Relaxed structures: amorphous Hf90Al5La5 oxide

A learned potential made each cell by melting and quenching, and DFT then relaxed it at 0 K.

A cell of the glass, with its volume free (Al2Hf30La2O66), relaxed in r2SCAN+rVV10:
100
Lattice="10.806 0 0 0 10.806 0 0 0 10.806" pbc="T T T"
O 10.676 2.666 0.135
O 2.423 0.714 0.559
O 4.935 3.194 0.569
Hf 8.179 6.342 0.764
Hf 5.039 7.166 0.93
O 9.205 8.067 0.949
Hf 4.3 10.485 0.921
Hf 3.387 4.423 1.079
O 10.389 5.576 1.199
O 2.712 6.516 1.221
O 5.901 9.254 1.241
O 0.869 8.914 1.344
O 10.219 0.083 1.393
O 8.042 1.607 1.654
O 8.184 4.857 2.136
O 4.965 5.3 2.08
Hf 1.319 0.104 2.223
O 6.785 7.024 2.194
O 4.816 1.004 2.382
La 6.43 3.151 2.424
O 2.975 9.669 2.508
O 2.642 3.383 2.572
Hf 10.049 8.558 2.731
Hf 2.417 7.667 2.924
O 4.544 7.767 2.941
O 8.396 9.804 3.009
O 0.287 1.764 3.087
Hf 6.688 8.846 3.076
Hf 9.925 5.428 3.18
O 0.516 6.998 3.175
Hf 9.198 1.007 3.273
O 8.944 7.169 3.815
O 8.459 2.747 3.881
O 0.292 9.899 3.851
Hf 5.155 6.151 4.03
O 2.278 0.71 4.07
O 3.126 5.857 4.102
Hf 1.676 2.836 4.242
O 0.433 4.427 4.237
Hf 4.436 0.771 4.306
O 5.581 9.912 4.372
O 6.36 4.619 4.49
O 6.132 1.777 4.816
O 6.602 7.689 4.919
O 2.258 8.157 5.02
O 8.582 0.335 5.144
Al 7.725 3.721 5.087
O 8.98 5.003 5.147
O 3.516 2.402 5.248
Hf 1.75 10.006 5.368
O 0.048 2.41 5.82
Hf 8.19 6.78 5.816
O 4.557 6.917 5.92
O 3.666 10.315 6.035
Hf 2.663 6.106 6.112
Hf 5.155 8.882 6.189
O 1.899 4.124 6.291
Hf 10.679 4.463 6.365
O 0.67 6.415 6.415
Al 9.278 10.099 6.367
Hf 7.034 1.178 6.509
O 9.233 8.353 6.48
O 0.241 10.372 6.639
O 7.918 3.093 6.715
O 6.572 10.087 6.987
O 4.078 4.746 7.134
Hf 3.466 2.854 7.205
O 6.931 5.899 7.191
O 5.402 1.967 7.53
O 9.362 5.787 7.509
O 8.79 0.498 7.614
Hf 10.584 1.503 7.567
O 1.768 1.747 7.901
O 2.984 6.97 8.029
Hf 10.589 7.423 8.041
O 5.397 8.103 8.054
Hf 5.078 6.093 8.243
O 10.278 3.477 8.271
Hf 7.918 4.385 8.353
O 6.038 4.375 9.014
O 9.211 8.264 9.173
O 1.006 8.673 9.233
O 3.576 2.545 9.252
O 0.72 6.164 9.376
La 6.843 9.285 9.423
O 0.039 0.623 9.546
Hf 5.558 2.398 9.623
O 7.703 2.459 9.561
Hf 2.448 7.298 9.923
Hf 1.708 1.968 9.978
O 8.729 5.068 10.062
O 4.152 5.991 10.148
O 5.39 0.444 10.212
O 8.534 10.443 10.347
Hf 10.727 4.6 10.358
O 6.605 6.981 10.401
O 1.916 3.97 10.531
Hf 10.324 9.445 10.496
O 3.795 8.641 10.74
Hf 9.031 1.471 10.759

A cell of the glass, with its volume free (AlHf31LaO65), relaxed in r2SCAN+rVV10:
98
Lattice="10.7474 0 0 0 10.7474 0 0 0 10.7474" pbc="T T T"
O 6.173 1.617 0.036
O 7.953 10.433 0.132
O 8.062 4.96 0.194
O 6.045 6.369 0.494
O 5.421 8.898 0.489
O 3.373 3.42 0.573
O 2.795 8.538 0.559
Hf 5.044 4.529 0.66
O 3.515 5.962 0.719
Hf 9.02 8.727 0.687
O 0.247 3.515 1.124
Hf 6.14 10.641 1.195
Hf 10.674 1.467 1.299
Hf 1.834 4.79 1.447
O 9.381 6.795 1.401
O 4.309 0.677 1.494
O 1.121 6.82 1.51
O 10.587 10.016 1.457
O 1.941 1.441 1.694
Hf 4.487 7.529 1.782
Hf 7.543 6.012 1.903
Hf 1.456 8.8 2.134
O 6.519 4.004 2.154
O 7.547 8.346 2.179
O 9.16 1.999 2.562
Al 10.395 6.383 2.826
O 5.531 6.183 2.939
O 6.948 0.343 2.985
O 3.326 4.427 2.998
O 5.05 9.159 3.025
Hf 3.387 1.284 3.187
O 2.998 7.68 3.202
O 2.4 10.149 3.219
O 0.767 5.043 3.26
Hf 7.434 2.302 3.438
O 0.046 7.987 3.506
O 8.776 5.872 3.646
O 5.135 2.372 3.664
Hf 5.159 4.408 3.963
Hf 6.918 9.153 3.976
O 1.888 2.372 4.06
Hf 3.622 9.079 4.592
Hf 2.079 4.328 4.685
O 7.008 4.091 4.816
O 10.697 10.661 4.943
O 6.757 7.359 5.003
O 3.39 0.432 5.086
O 8.536 9.469 5.084
O 8.022 1.743 5.285
Hf 10.575 8.632 5.375
O 5.554 9.654 5.507
Hf 1.329 1.153 5.58
O 3.97 4.498 5.608
Hf 8.032 5.899 5.59
O 1.382 5.844 5.807
O 1.809 8.679 5.753
O 4.147 7.541 5.995
O 9.781 6.869 6.151
O 9.15 4.277 6.29
Hf 9.048 0.287 6.355
O 1.352 3.29 6.355
Hf 7.501 3.096 6.862
Hf 5.932 8.025 6.866
O 10.516 1.423 7.037
O 5.554 2.643 6.961
Hf 2.486 7.066 7.016
La 4.558 0.655 7.226
Hf 0.02 5.019 7.163
O 6.57 5.042 7.207
O 2.194 0.623 7.275
O 9.871 9.369 7.298
O 7.695 7.238 7.439
O 7.681 0.93 7.739
Hf 4.488 4.22 7.761
O 2.985 5.441 8.038
O 0.672 6.837 8.132
O 5.665 9.563 8.122
Hf 1.342 2.125 8.308
Hf 9.523 7.7 8.372
O 0.086 3.638 8.599
O 3.329 2.657 8.651
O 9.252 5.644 8.713
O 5.355 7.113 8.65
O 2.726 8.148 8.725
O 7.979 3.301 8.828
Hf 7.072 5.962 9.217
O 5.515 4.447 9.518
Hf 4.412 8.852 9.537
O 3.92 0.041 9.552
Hf 7.795 1.461 9.687
O 8.087 7.775 9.883
O 1.238 1.301 10.093
Hf 1.519 7.167 10.134
O 10.61 8.294 10.108
Hf 9.811 4.172 10.249
O 0.923 5.284 10.346
O 9.483 2.069 10.51
Hf 3.16 1.494 10.726

A cell of the glass, with its volume free (Al2Hf30La2O66), relaxed in r2SCAN+rVV10:
100
Lattice="10.8367 0 0 0 10.8367 0 0 0 10.8367" pbc="T T T"
O 3.545 6.349 0.049
O 9.454 2.214 0.14
O 9.285 7.371 0.307
Hf 5.804 8.556 0.282
Hf 7.907 0.41 0.43
O 3.389 0.599 0.614
O 6.414 6.697 0.729
O 9.715 10.339 0.83
Hf 4.967 5.071 0.893
O 1.288 8.848 0.957
O 3.752 3.408 1.106
O 1.071 2.108 1.257
Hf 8.22 5.883 1.408
O 0.631 6.387 1.395
O 6.24 10.202 1.386
Hf 2.553 7.34 1.578
Hf 10.253 8.61 1.6
O 4.143 8.683 1.57
O 5.466 1.646 1.883
O 6.723 4.445 1.938
Hf 10.099 2.608 1.971
Al 2.486 2.701 2.103
Hf 4.221 10.666 2.301
O 8.244 1.584 2.373
O 9.733 4.553 2.446
O 4.029 5.875 2.499
O 8.728 7.441 2.651
O 1.803 4.106 2.931
Hf 6.554 2.75 3.109
O 2.396 9.877 3.219
O 3.137 1.531 3.296
Hf 0.414 5.572 3.513
O 1.991 6.897 3.512
O 10.469 9.369 3.482
O 10.646 1.447 3.555
O 4.826 3.486 4.114
Hf 3.413 4.958 4.181
O 8.032 10.22 4.315
O 4.724 10.252 4.268
Hf 1.056 10.779 4.423
O 8.201 3.132 4.51
Hf 8.965 8.369 4.451
Hf 8.86 1.15 4.557
O 6.289 1.337 4.604
O 9.881 6.49 4.765
La 3.219 8.392 4.965
Hf 4.251 1.637 5.075
O 7.005 8.075 5.054
O 1.572 4.941 5.199
O 4.376 6.246 5.337
Hf 6.351 10.096 5.479
O 2.499 0.681 5.749
O 1.207 9.193 5.717
O 10.324 0.41 5.825
O 7.391 5.444 6.132
O 9.495 8.516 6.432
O 8.163 1.431 6.504
O 3.533 3.003 6.471
Hf 7.994 3.561 6.495
Hf 6.015 6.881 6.484
O 5.074 8.747 6.51
O 9.727 4.55 6.737
O 5.048 0.556 6.778
O 0.664 2.587 6.822
Hf 9.199 6.507 6.821
O 0.497 6.553 6.978
Hf 0.938 4.576 7.096
O 7.135 10.08 7.403
O 6.219 3.059 7.464
O 2.855 8.183 7.474
Hf 0.751 8.449 7.542
Hf 2.273 1.612 7.598
Hf 9.995 1.088 7.724
O 7.488 7.414 7.794
O 5.017 5.96 8.036
Hf 4.499 3.964 8.113
Hf 4.283 9.853 8.074
O 2.653 4.997 8.176
Hf 6.799 1.171 8.265
O 8.774 2.806 8.356
O 10.478 9.943 8.41
O 2.474 10.589 8.437
Hf 8.5 9.066 8.54
O 9.804 7.371 8.675
Hf 3.301 6.818 8.894
O 0.657 1.564 8.968
O 3.534 2.37 9.029
O 8.521 0.37 9.129
O 0.116 4.504 9.196
O 5.242 0.266 9.338
O 1.423 7.384 9.465
O 4.637 8.411 9.474
Al 9.545 3.507 9.762
O 5.25 4 10.018
Hf 10.69 6.282 10.162
O 6.788 1.826 10.303
O 7.491 9.27 10.284
O 8.952 4.937 10.634
La 1.183 0.165 10.659
Hf 4.763 1.961 10.71

A cell of the glass, with its volume free (Al2Hf30La2O66), relaxed in r2SCAN+rVV10:
100
Lattice="10.6306 0 0 0 10.6306 0 0 0 10.6306" pbc="T T T"
Hf 4.835 3.395 0.049
O 9.328 3.32 0.167
O 6.063 8.903 0.222
O 6.748 2.394 0.303
O 3.33 4.8 0.321
Hf 6.37 6.711 0.26
O 2.028 9.616 0.287
O 8.172 5.568 0.385
Hf 3.862 8.541 0.369
Hf 5.938 0.261 0.549
O 10.297 9.27 0.535
Hf 2.66 1.083 0.667
O 1.475 2.798 0.696
O 5.931 4.815 0.976
O 8.104 7.913 1.351
O 4.18 10.325 1.357
Hf 7.759 3.885 1.576
Hf 9.676 6.438 1.59
O 4.742 7.074 1.625
O 3.997 2.442 1.675
Hf 2.57 5.955 1.77
O 0.707 5.3 1.912
O 7.267 10.581 2.075
Hf 0.994 9.371 2.216
O 1.513 0.71 2.259
O 2.574 7.952 2.399
O 8.836 2.47 2.665
La 0.46 2.875 2.795
O 10.298 7.896 2.751
O 8.444 5.382 2.932
O 6.397 3.201 2.954
Hf 8.397 8.962 3.27
O 9.994 10.319 3.319
O 3.229 4.872 3.383
Hf 7.324 1.407 3.523
Hf 4.49 3.103 3.646
Hf 4.76 7.781 3.582
O 6.748 7.829 3.585
O 4.62 9.632 4.016
O 5.341 1.371 4.278
O 2.765 2.149 4.441
O 5.435 5.958 4.48
O 1.797 9.808 4.53
Al 0.233 0.041 4.775
Hf 7.442 6.147 4.755
O 7.655 10.341 4.76
O 8.912 7.742 4.871
Hf 3.719 0.336 5.093
O 0.143 1.789 5.058
O 7.749 2.181 5.302
O 3.641 7.531 5.289
Hf 3.515 5.5 5.4
O 10.213 4.455 5.493
O 1.445 6.61 5.471
O 4.757 3.789 5.589
Al 1.627 2.488 5.959
O 2.17 4.165 6.22
O 7.531 4.588 6.166
Hf 1.938 8.463 6.224
O 10.454 9.692 6.21
Hf 9.108 3.115 6.397
Hf 6.935 0.741 6.526
O 7.131 7.132 6.505
O 2.172 0.948 6.648
O 3.608 9.499 6.654
O 4.91 0.893 6.838
Hf 8.732 8.381 6.79
Hf 0.655 5.459 6.852
Hf 5.822 4.19 7.335
O 4.34 5.815 7.275
O 7.18 9.584 7.341
O 8.833 1.159 7.403
O 0.428 2.547 7.428
O 9.686 6.642 7.459
La 5.336 8.042 7.599
Hf 0.191 0.475 7.871
O 6.773 2.462 7.915
O 1.896 7.102 7.944
Hf 3.45 0.387 8.23
O 1.595 9.612 8.175
O 9.183 3.852 8.364
O 9.723 9.175 8.624
O 4.287 3.857 8.802
O 1.28 4.734 8.81
O 6.719 5.189 8.902
Hf 8.662 5.749 9.015
Hf 3.141 5.652 9.057
O 4.131 9.45 9.211
O 1.922 1.356 9.286
O 7.606 7.551 9.267
Hf 8.199 2.092 9.404
O 10.049 1.231 9.583
Hf 0.491 3.028 9.621
Hf 0.87 8.341 9.631
O 4.719 6.927 9.68
O 7.538 0.202 9.841
O 4.465 1.355 9.961
O 10.15 6.812 10.183
Hf 8.455 9.098 10.284
O 2.294 7.083 10.542

A cell of the glass, with its volume free (Al2Hf30La2O66), relaxed in r2SCAN+rVV10:
100
Lattice="10.7241 0 0 0 10.7241 0 0 0 10.7241" pbc="T T T"
Hf 10.543 0.03 0.028
O 4.05 3.906 0.184
O 3.868 8.729 0.324
Hf 6.451 0.182 0.65
Hf 0.348 5.265 0.559
O 1.282 7.137 0.621
Hf 8.493 8.189 0.593
O 6.408 2.222 0.84
O 1.734 0.112 0.879
O 4.39 0.376 1.213
O 9.645 6.651 1.411
O 1.434 3.538 1.463
Hf 5.327 7.658 1.459
O 9.958 1.148 1.691
O 10.056 9.25 1.659
O 9.668 4.191 1.803
O 6.668 4.554 1.84
O 4.074 6.158 1.834
O 7.243 7.028 1.829
O 7.554 9.593 1.816
Hf 3.176 4.401 2.095
Hf 0.688 7.768 2.391
Hf 2.93 10.722 2.462
Hf 0.028 2.705 2.65
O 4.245 2.811 2.693
Hf 8.238 5.526 2.751
O 1.475 5.802 2.771
Hf 6.303 2.82 2.866
O 4.934 8.747 3.036
O 2.27 8.896 3.048
Hf 8.933 10.559 2.99
O 7.053 0.943 3.081
O 1.703 1.342 3.565
O 7.874 3.77 3.957
O 10.253 6.745 3.962
O 4.077 0.209 4.248
O 9.744 1.468 4.192
O 10.382 9.538 4.193
O 2.805 4.082 4.253
O 10.653 3.884 4.355
Al 0.742 5.432 4.361
O 7.623 6.601 4.517
O 7.932 9.718 4.638
O 5.461 2.315 4.729
Hf 3.796 8.805 4.681
Hf 3.357 2.124 4.82
Hf 6.334 0.296 4.996
Hf 9.088 8.02 5.082
Hf 0.409 0.413 5.305
O 4.205 6.982 5.403
Hf 9.088 3.156 5.574
O 2.083 9.34 5.682
O 5.582 4.874 5.777
O 5.501 9.226 5.785
O 7.583 1.64 5.92
Hf 3.506 5.127 5.891
O 1.54 5.792 5.879
O 2.046 1.221 6.197
Hf 6.199 6.824 6.162
O 3.791 3.16 6.562
O 10.273 1.964 6.677
Hf 5.908 2.992 6.657
O 7.887 7.816 6.698
O 10.347 8.001 6.715
O 5.368 0.901 6.815
O 9.883 4.903 6.849
O 7.809 3.627 7.163
O 10.635 10.369 7.206
Hf 1.499 9.032 7.547
Hf 0.925 5.369 7.877
O 3.292 5.363 7.872
O 6.69 5.849 7.895
Hf 5.461 9.899 7.857
O 7.557 10.125 7.929
O 1.481 3.442 7.95
O 5.435 7.868 7.982
Hf 1.083 1.492 8.078
Hf 9.027 8.8 8.058
O 3.447 9.515 8.282
Hf 8.51 5.174 8.357
O 1.488 7.276 8.389
La 8.261 1.624 8.604
O 5.415 3.285 8.705
Hf 3.35 3.568 8.997
O 2.868 1.646 9.205
Al 6.457 7.163 9.224
O 1.347 10.333 9.22
O 8.271 7.208 9.309
O 10.237 5.391 9.443
O 10.4 1.637 9.522
O 5.374 0.185 9.61
O 7.928 3.894 9.76
La 3.233 6.885 9.856
O 9.844 9.063 9.863
O 1.91 4.919 9.955
Hf 3.317 10.549 10.125
O 5.642 6.103 10.369
O 8.271 0.341 10.506
O 6.525 8.565 10.529
Hf 6.098 4.052 10.6

A cell of the glass, with its volume free (AlHf31LaO65), relaxed in r2SCAN+rVV10:
98
Lattice="10.701 0 0 0 10.701 0 0 0 10.701" pbc="T T T"
O 3.463 7.83 0.016
Hf 3.837 1.326 0.455
O 7.874 2.899 0.526
O 10.411 2.193 0.6
Hf 8.073 6.859 0.724
Hf 2.02 9.249 0.749
O 0.294 10.196 0.691
O 5.274 4.849 0.963
Hf 7.02 0.552 1.072
O 8.502 9.829 1.175
O 5.546 2.195 1.346
Hf 4.743 6.808 1.326
O 9.043 5.152 1.415
O 3.011 2.699 1.76
O 0.979 4.269 1.752
Hf 0.244 6.135 1.873
O 3.203 10.579 1.909
O 1.553 7.766 2.01
O 6.62 7.126 2.11
Hf 9.958 0.428 2.176
O 9.468 7.47 2.197
Hf 8.315 3.541 2.443
O 8.243 1.467 2.547
O 3.654 5.766 2.629
O 6.025 10.292 2.632
Hf 4.614 3.707 2.666
O 4.326 8.208 2.799
O 0.913 1.093 3.097
Hf 1.42 3.007 3.22
O 6.563 4.229 3.343
O 10.213 9.732 3.543
O 9.963 3.286 3.564
Hf 6.303 8.499 3.585
Hf 4.247 10.693 3.722
Hf 2.594 7.335 3.75
O 1.027 5.828 3.862
O 4.818 1.94 4.026
O 3.152 3.872 4.096
O 8.609 6.002 4.218
Hf 9.624 7.824 4.355
O 7.962 9.035 4.518
O 3.012 9.181 4.718
O 2.696 0.867 4.805
O 0.841 8.151 4.822
Hf 1.059 10.274 4.815
Hf 7.075 5.378 5.096
O 5.847 7.037 5.072
O 5.396 9.567 5.145
O 1.216 3.135 5.294
O 10.208 0.868 5.484
O 7.842 3.405 5.519
Hf 3.471 2.534 5.598
Hf 9.885 2.922 5.604
O 3.111 6.693 5.589
Hf 1.521 5.27 5.886
O 10.277 4.758 6.341
O 9.058 7.701 6.332
Hf 4.239 8.259 6.288
O 7.105 0.404 6.593
Hf 7.599 9.193 6.557
O 5.093 2.794 6.811
O 2.948 4.251 6.808
O 0.959 10.174 6.859
Hf 7.005 2.283 6.965
O 7.235 5.703 7.11
Al 10.067 0.385 7.226
O 2.751 1.712 7.404
O 9.235 2.023 7.421
O 1.156 6.406 7.583
O 6.083 8.419 7.703
O 3.65 9.642 7.694
O 9.033 9.783 7.871
La 9.518 6.037 8.135
O 4.039 7.132 8.254
Hf 2.031 0.184 8.392
Hf 3.576 3.34 8.497
Hf 6.048 6.35 8.584
O 7.413 3.044 8.753
O 0.032 0.661 8.944
O 5.123 4.67 8.855
O 10.36 3.915 9.201
Hf 2.125 6.771 9.235
Hf 4.726 9.061 9.417
O 4.889 2.241 9.619
Hf 9.19 2.29 9.586
O 2.593 4.752 9.601
O 1.228 8.657 9.563
O 2.327 2.147 9.886
O 7.429 5.519 9.933
O 8.967 7.81 9.903
Hf 9.559 9.729 9.944
O 8.179 0.555 9.959
O 3.125 10.378 10.057
Hf 6.218 3.638 10.317
O 5.964 7.583 10.304
Hf 1.067 3.677 10.561
O 0.685 6.07 10.596
O 5.527 10.469 10.599
